Relaxed structures: Pmn21 Cu2ZnSiS4(010) on I4/mmm Ca4P2O(110)

2 cells of Cu2ZnSiS4(010) on 2 of Ca4P2O(110), with [001] along [1-10]; the film is strained by +4.0% and +3.0% in the plane and −2.7% along its normal. The learned potential PET-MAD placed the film on the substrate, for up to three pairs of terminations. DFT then relaxed up to 6 Å on each side of the interface, with the rest of the substrate held and the rest of the film rigid, and the same atoms of each slab alone.

The interface (48 Ca, 24 Cu, 12 O, 24 P, 48 S, 12 Si and 12 Zn atoms), relaxed in r2SCAN+rVV10:
180
Lattice="6.3398 0 0 0 15.0082 0 0 0 50.4" pbc="T T F"
Ca 1.173 -0.001 6.898
Ca 4.343 7.503 6.898
O 6.203 7.495 8.097
O 3.033 14.999 8.097
P 0.123 2.134 8.352
Ca 3.238 2.547 8.412
Ca 0.074 4.956 8.412
P 3.293 5.366 8.358
P 3.293 9.638 8.352
Ca 0.068 10.051 8.412
Ca 3.244 12.461 8.412
P 0.124 12.87 8.358
Ca 4.891 -0.001 9.523
Ca 1.722 7.503 9.523
Ca 4.874 7.5 9.914
Ca 1.704 15.005 9.914
O 6.329 0.001 11.34
O 3.159 7.505 11.34
P 3.214 2.049 11.381
Ca 6.321 2.568 11.383
Ca 3.15 4.932 11.385
P 0.045 5.453 11.384
P 0.044 9.553 11.381
Ca 3.151 10.072 11.383
Ca 6.32 12.436 11.385
P 3.215 12.957 11.384
Ca 1.585 0 12.922
Ca 4.755 0 12.922
Ca 1.585 7.504 12.922
Ca 4.755 7.504 12.922
O 3.17 0 14.507
P 0 2.041 14.507
Ca 3.17 2.6 14.507
Ca 0 4.904 14.507
P 3.17 5.463 14.507
O 0 7.504 14.507
P 3.17 9.545 14.507
Ca 0 10.104 14.507
Ca 3.17 12.408 14.507
P 0 12.967 14.507
Ca 1.585 0 16.092
Ca 4.755 0 16.092
Ca 1.585 7.504 16.092
Ca 4.755 7.504 16.092
O 0 0 17.677
P 3.17 2.041 17.677
Ca 0 2.6 17.677
Ca 3.17 4.904 17.677
P 0 5.463 17.677
O 3.17 7.504 17.677
P 0 9.545 17.677
Ca 3.17 10.104 17.677
Ca 0 12.408 17.677
P 3.17 12.967 17.677
Ca 1.585 0 19.262
Ca 4.755 0 19.262
Ca 1.585 7.504 19.262
Ca 4.755 7.504 19.262
O 3.162 0 20.812
P 0.057 2.053 20.762
Ca 3.154 2.592 20.784
Ca 6.301 4.918 20.773
P 3.196 5.485 20.841
P 3.196 9.524 20.84
Ca 6.3 10.091 20.773
Ca 3.153 12.417 20.784
P 0.057 12.955 20.762
O 6.318 7.504 20.897
Ca 4.865 0 22.244
Ca 1.684 7.505 22.346
Ca 1.744 0.001 22.618
Ca 4.808 7.505 22.658
P 3.346 2.14 23.667
Ca 0.052 2.464 23.694
Ca 0.054 12.545 23.696
P 3.346 12.87 23.667
Ca 3.233 4.943 23.937
P 0.095 5.378 23.876
P 0.092 9.632 23.877
Ca 3.234 10.067 23.937
O 6.223 0.001 24.045
O 3.031 7.508 24.098
Ca 4.314 0.001 25.27
Ca 1.3 7.507 25.519
Cu 6.113 4.691 25.902
Cu 6.109 10.322 25.903
S 2.961 5.479 26.933
S 2.958 9.555 26.932
S 2.794 1.898 27.188
S 2.793 13.139 27.19
Cu 0.619 1.953 27.587
Cu 0.617 13.086 27.589
S 5.741 3.782 27.87
S 5.741 11.254 27.862
Si 3.552 3.748 28.007
S 6.077 7.519 28.042
Si 3.552 11.287 28.004
Zn 3.755 7.518 28.058
S 5.953 0.015 28.155
Zn 3.539 0.016 28.441
Zn 0.51 3.848 29.985
S 2.882 3.822 30.046
Si 0.461 7.518 30.011
Zn 0.509 11.188 29.98
S 2.882 11.215 30.043
S 2.641 7.518 30.138
Si 0.39 0.014 30.2
S 2.533 0.014 30.476
S 5.976 1.821 31.107
Cu 3.681 1.95 31.095
Cu 3.717 5.705 31.098
S 6.029 5.778 31.094
Cu 3.717 9.333 31.096
S 6.029 9.259 31.093
Cu 3.681 13.085 31.095
S 5.976 13.214 31.106
S 2.826 1.997 33.239
S 2.825 5.535 33.241
S 2.826 9.501 33.239
S 2.825 13.039 33.241
Cu 0.511 1.889 33.264
Cu 0.516 5.644 33.264
Cu 0.511 9.393 33.264
Cu 0.516 13.148 33.264
S 5.776 3.767 34.125
S 5.776 11.271 34.125
Si 3.603 3.766 34.23
Si 3.603 11.27 34.23
Zn 3.64 0.014 34.337
S 6.033 0.014 34.327
Zn 3.64 7.518 34.337
S 6.033 7.518 34.327
Zn 0.468 3.766 36.229
S 2.862 3.767 36.24
Zn 0.468 11.27 36.229
S 2.862 11.271 36.24
Si 0.433 0.014 36.336
Si 0.433 7.518 36.336
S 2.605 0.015 36.44
S 2.605 7.519 36.44
S 5.994 1.781 37.326
Cu 3.684 1.89 37.3
Cu 3.682 5.645 37.3
S 5.994 5.751 37.326
S 5.994 9.285 37.326
Cu 3.684 9.394 37.3
Cu 3.682 13.149 37.3
S 5.994 13.255 37.326
Cu 0.519 1.894 39.474
S 2.831 1.998 39.455
S 2.83 5.54 39.457
Cu 0.52 5.644 39.475
Cu 0.519 9.398 39.474
S 2.831 9.502 39.455
S 2.83 13.044 39.457
Cu 0.52 13.149 39.475
S 5.784 3.768 40.318
S 5.784 11.272 40.318
Si 3.619 3.768 40.436
Si 3.619 11.272 40.436
S 6.047 0.018 40.518
S 6.047 7.522 40.518
Zn 3.656 0.015 40.565
Zn 3.656 7.52 40.565
S 2.848 3.766 42.448
S 2.848 11.27 42.448
Zn 0.413 3.772 42.467
Zn 0.413 11.276 42.467
Si 0.404 0.017 42.564
Si 0.404 7.521 42.564
S 2.599 0.014 42.706
S 2.599 7.518 42.706
Cu 3.892 1.832 42.966
Cu 3.892 5.697 42.964
Cu 3.892 9.336 42.966
Cu 3.892 13.201 42.964
S 6.028 1.778 43.563
S 6.026 5.762 43.565
S 6.028 9.282 43.563
S 6.026 13.267 43.565

The strained slab of Pmn21 Cu2ZnSiS4(010) alone (24 Cu, 48 S, 12 Si and 12 Zn atoms), relaxed in r2SCAN+rVV10:
96
Lattice="6.3398 0 0 0 15.0082 0 0 0 30.24" pbc="T T F"
S 2.84 2.004 6.834
S 2.839 5.53 6.835
S 2.84 9.508 6.834
S 2.839 13.034 6.835
Cu 0.695 1.945 7.413
Cu 0.694 5.588 7.414
Cu 0.695 9.449 7.413
Cu 0.694 13.092 7.414
S 5.754 3.766 7.698
S 5.754 11.27 7.698
Si 3.549 3.767 7.839
Si 3.549 11.271 7.839
Zn 3.563 0.016 7.937
S 6 0.014 7.947
Zn 3.563 7.52 7.937
S 6 7.519 7.947
Zn 0.483 3.767 9.829
Zn 0.483 11.271 9.829
S 2.874 3.766 9.883
S 2.874 11.27 9.883
Si 0.43 0.014 9.966
Si 0.43 7.519 9.966
S 2.599 0.014 10.081
S 2.599 7.518 10.081
S 5.993 1.787 10.947
Cu 3.684 1.884 10.929
Cu 3.683 5.648 10.931
S 5.992 5.746 10.948
S 5.993 9.291 10.947
Cu 3.684 9.388 10.929
Cu 3.683 13.152 10.931
S 5.992 13.251 10.948
Cu 0.501 1.887 13.101
S 2.815 1.995 13.076
S 2.815 5.533 13.077
Cu 0.505 5.642 13.1
Cu 0.501 9.391 13.101
S 2.815 9.499 13.076
S 2.815 13.037 13.077
Cu 0.505 13.146 13.1
S 5.765 3.764 13.961
S 5.765 11.268 13.961
Si 3.592 3.764 14.067
Si 3.592 11.268 14.067
Zn 3.629 0.012 14.174
S 6.022 0.011 14.163
Zn 3.629 7.516 14.174
S 6.022 7.516 14.163
Zn 0.458 3.764 16.066
S 2.851 3.765 16.076
Zn 0.458 11.268 16.066
S 2.851 11.269 16.076
Si 0.422 0.012 16.173
Si 0.422 7.516 16.173
S 2.595 0.013 16.276
S 2.595 7.517 16.276
Cu 3.673 1.888 17.136
Cu 3.671 5.643 17.137
Cu 3.673 9.392 17.136
Cu 3.671 13.147 17.137
S 5.983 1.779 17.162
S 5.984 5.749 17.162
S 5.983 9.283 17.162
S 5.984 13.253 17.162
Cu 0.508 1.892 19.31
S 2.82 1.996 19.291
S 2.819 5.537 19.293
Cu 0.509 5.642 19.312
Cu 0.508 9.396 19.31
S 2.82 9.5 19.291
S 2.819 13.041 19.293
Cu 0.509 13.146 19.312
S 5.773 3.765 20.154
S 5.773 11.27 20.154
Si 3.608 3.766 20.272
Si 3.608 11.27 20.272
Zn 3.645 0.013 20.402
S 6.036 0.016 20.354
Zn 3.645 7.517 20.402
S 6.036 7.52 20.354
Zn 0.403 3.77 22.304
S 2.837 3.764 22.285
Zn 0.403 11.274 22.304
S 2.837 11.268 22.285
Si 0.393 0.015 22.4
Si 0.393 7.519 22.4
S 2.588 0.012 22.543
S 2.588 7.516 22.543
Cu 3.882 1.83 22.803
Cu 3.881 5.695 22.801
Cu 3.882 9.334 22.803
Cu 3.881 13.199 22.801
S 6.017 1.776 23.399
S 6.015 5.76 23.402
S 6.017 9.28 23.399
S 6.015 13.264 23.402
